Relaxed structures: Fm-3m SrS(100) on P-3m1 Ge2Sb2Te5(0001)

5 cells of SrS(100) on 6 of Ge2Sb2Te5(0001), with [011] along [11-20]; the film is strained by +3.5% and −0.4% in the plane and −0.3% along its normal. The learned potential PET-MAD placed the film on the substrate, for up to three pairs of terminations. DFT then relaxed up to 6 Å on each side of the interface, with the rest of the substrate held and the rest of the film rigid, and the same atoms of each slab alone.

The interface (24 Ge, 30 S, 24 Sb, 30 Sr and 60 Te atoms), relaxed in r2SCAN+rVV10:
168
Lattice="4.2433 0 0 0 22.0486 0 0 0 64" pbc="T T F"
Te 2.125 1.227 7.077
Te 0.003 4.902 7.077
Te 2.125 8.577 7.077
Te 0.003 12.251 7.077
Te 2.125 15.926 7.077
Te 0.003 19.601 7.077
Sb 0.006 0.004 8.782
Sb 2.127 3.679 8.782
Sb 0.006 7.353 8.782
Sb 2.127 11.028 8.782
Sb 0.006 14.703 8.782
Sb 2.127 18.378 8.782
Te 0.002 2.452 10.798
Te 2.124 6.127 10.798
Te 0.002 9.802 10.798
Te 2.124 13.476 10.798
Te 0.002 17.151 10.798
Te 2.124 20.826 10.798
Ge 2.122 1.225 12.458
Ge 0 4.9 12.458
Ge 2.122 8.575 12.458
Ge 0 12.249 12.458
Ge 2.122 15.924 12.458
Ge 0 19.599 12.458
Te 0 0 14.177
Te 2.122 3.675 14.177
Te 0 7.35 14.177
Te 2.122 11.024 14.177
Te 0 14.699 14.177
Te 2.122 18.374 14.177
Ge 0 2.45 15.895
Ge 2.122 6.125 15.895
Ge 0 9.799 15.895
Ge 2.122 13.474 15.895
Ge 0 17.149 15.895
Ge 2.122 20.824 15.895
Te 2.122 1.225 17.555
Te 0 4.9 17.555
Te 2.122 8.575 17.555
Te 0 12.249 17.555
Te 2.122 15.924 17.555
Te 0 19.599 17.555
Sb 0 0 19.584
Sb 2.122 3.675 19.584
Sb 0 7.35 19.584
Sb 2.122 11.024 19.584
Sb 0 14.699 19.584
Sb 2.122 18.374 19.584
Te 0 2.45 21.287
Te 2.122 6.125 21.287
Te 0 9.799 21.287
Te 2.122 13.474 21.287
Te 0 17.149 21.287
Te 2.122 20.824 21.287
Te 2.122 1.225 24.397
Te 0 4.9 24.397
Te 2.122 8.575 24.397
Te 0 12.249 24.397
Te 2.122 15.924 24.397
Te 0 19.599 24.397
Sb 0 0 26.1
Sb 2.122 3.675 26.1
Sb 0 7.35 26.1
Sb 2.122 11.024 26.1
Sb 0 14.699 26.1
Sb 2.122 18.374 26.1
Te 0 2.45 28.129
Te 2.122 6.125 28.129
Te 0 9.799 28.129
Te 2.122 13.474 28.129
Te 0 17.149 28.129
Te 2.122 20.824 28.129
Ge 2.122 1.225 29.788
Ge 0 4.9 29.788
Ge 2.122 8.575 29.788
Ge 0 12.249 29.788
Ge 2.122 15.924 29.788
Ge 0 19.599 29.788
Te 0 0 31.507
Te 2.122 3.675 31.507
Te 0 7.35 31.507
Te 2.122 11.024 31.507
Te 0 14.699 31.507
Te 2.122 18.374 31.507
Ge 0 2.45 33.226
Ge 2.122 6.125 33.226
Ge 0 9.799 33.226
Ge 2.122 13.474 33.226
Ge 0 17.149 33.226
Ge 2.122 20.824 33.226
Te 2.093 1.207 34.877
Te 0.016 4.882 34.924
Te 2.112 8.566 34.948
Te 0.005 12.251 34.931
Te 2.104 15.918 34.887
Te 0.022 19.586 34.857
Sb 2.079 3.655 36.921
Sb 0.052 7.344 36.922
Sb 2.06 11.055 36.923
Sb 0.059 14.748 36.907
Sb 2.073 18.413 36.895
Sb 0.036 22.042 36.894
Te 0.016 2.391 38.638
Te 2.122 6.065 38.64
Te 4.233 9.781 38.627
Te 2.107 13.504 38.638
Te 0.029 17.199 38.633
Te 2.082 20.819 38.634
Sr 0.985 1.143 41.979
S 3.073 3.348 41.969
Sr 0.958 5.551 41.987
S 3.102 7.75 41.967
Sr 0.997 9.945 41.997
S 3.114 12.142 41.967
Sr 0.963 14.344 41.976
S 3.066 16.551 41.964
Sr 0.979 18.762 41.966
S 3.138 20.978 41.976
S 0.976 1.131 44.938
Sr 3.095 3.339 44.934
S 0.973 5.541 44.946
Sr 3.096 7.745 44.934
Sr 3.098 12.152 44.934
S 0.974 14.358 44.94
Sr 3.094 16.56 44.931
S 0.975 18.767 44.932
Sr 3.1 20.973 44.936
S 0.977 9.949 44.952
Sr 0.975 1.13 47.934
S 3.097 3.335 47.934
Sr 0.975 5.54 47.934
S 3.097 7.744 47.934
Sr 0.975 9.949 47.934
S 3.097 12.154 47.934
Sr 0.975 14.359 47.934
S 3.097 16.564 47.934
Sr 0.975 18.769 47.934
S 3.097 20.974 47.934
S 0.975 1.13 50.936
Sr 3.097 3.335 50.936
S 0.975 5.54 50.936
Sr 3.097 7.744 50.936
S 0.975 9.949 50.936
Sr 3.097 12.154 50.936
S 0.975 14.359 50.936
Sr 3.097 16.564 50.936
S 0.975 18.769 50.936
Sr 3.097 20.974 50.936
Sr 0.981 1.134 53.943
S 3.099 3.338 53.928
Sr 0.981 5.544 53.943
S 3.099 7.748 53.928
Sr 0.981 9.954 53.943
S 3.099 12.158 53.928
Sr 0.981 14.363 53.943
S 3.099 16.567 53.928
Sr 0.981 18.773 53.943
S 3.099 20.977 53.928
S 0.979 1.132 56.913
Sr 3.101 3.336 56.865
S 0.979 5.542 56.913
Sr 3.101 7.746 56.865
S 0.979 9.952 56.913
Sr 3.101 12.156 56.865
S 0.979 14.361 56.913
Sr 3.101 16.566 56.865
S 0.979 18.771 56.913
Sr 3.101 20.975 56.865

The strained slab of Fm-3m SrS(100) alone (30 S and 30 Sr atoms), relaxed in r2SCAN+rVV10:
60
Lattice="4.2433 0 0 0 22.0486 0 0 0 28" pbc="T T F"
S 3.094 3.336 6.52
S 3.095 7.747 6.519
S 3.096 12.156 6.518
S 3.094 16.565 6.519
S 3.096 20.975 6.519
Sr 0.972 1.131 6.567
Sr 0.975 5.541 6.568
Sr 0.975 9.95 6.569
Sr 0.974 14.36 6.569
Sr 0.972 18.769 6.568
S 0.97 1.132 9.51
Sr 3.092 3.334 9.493
S 0.97 5.541 9.511
Sr 3.094 7.744 9.493
S 0.971 9.952 9.511
Sr 3.095 12.154 9.493
S 0.97 14.361 9.511
Sr 3.091 16.565 9.493
S 0.97 18.772 9.511
Sr 3.094 20.974 9.493
Sr 0.97 1.13 12.502
S 3.091 3.335 12.502
Sr 0.97 5.54 12.502
S 3.091 7.745 12.502
Sr 0.97 9.949 12.502
S 3.091 12.154 12.502
Sr 0.97 14.359 12.502
S 3.091 16.564 12.502
Sr 0.97 18.769 12.502
S 3.091 20.974 12.502
S 0.97 1.13 15.505
Sr 3.091 3.335 15.505
S 0.97 5.54 15.505
Sr 3.091 7.745 15.505
S 0.97 9.949 15.505
Sr 3.091 12.154 15.505
S 0.97 14.359 15.505
Sr 3.091 16.564 15.505
S 0.97 18.769 15.505
Sr 3.091 20.974 15.505
Sr 0.976 1.134 18.511
S 3.094 3.338 18.497
Sr 0.976 5.544 18.511
S 3.094 7.748 18.497
Sr 0.976 9.954 18.511
S 3.094 12.158 18.497
Sr 0.976 14.364 18.511
S 3.094 16.567 18.497
Sr 0.976 18.773 18.511
S 3.094 20.977 18.497
Sr 3.096 3.336 21.434
Sr 3.096 7.746 21.434
Sr 3.096 12.156 21.434
Sr 3.096 16.566 21.434
Sr 3.096 20.975 21.434
S 0.974 1.132 21.482
S 0.974 5.542 21.482
S 0.974 9.952 21.482
S 0.974 14.361 21.482
S 0.974 18.771 21.482
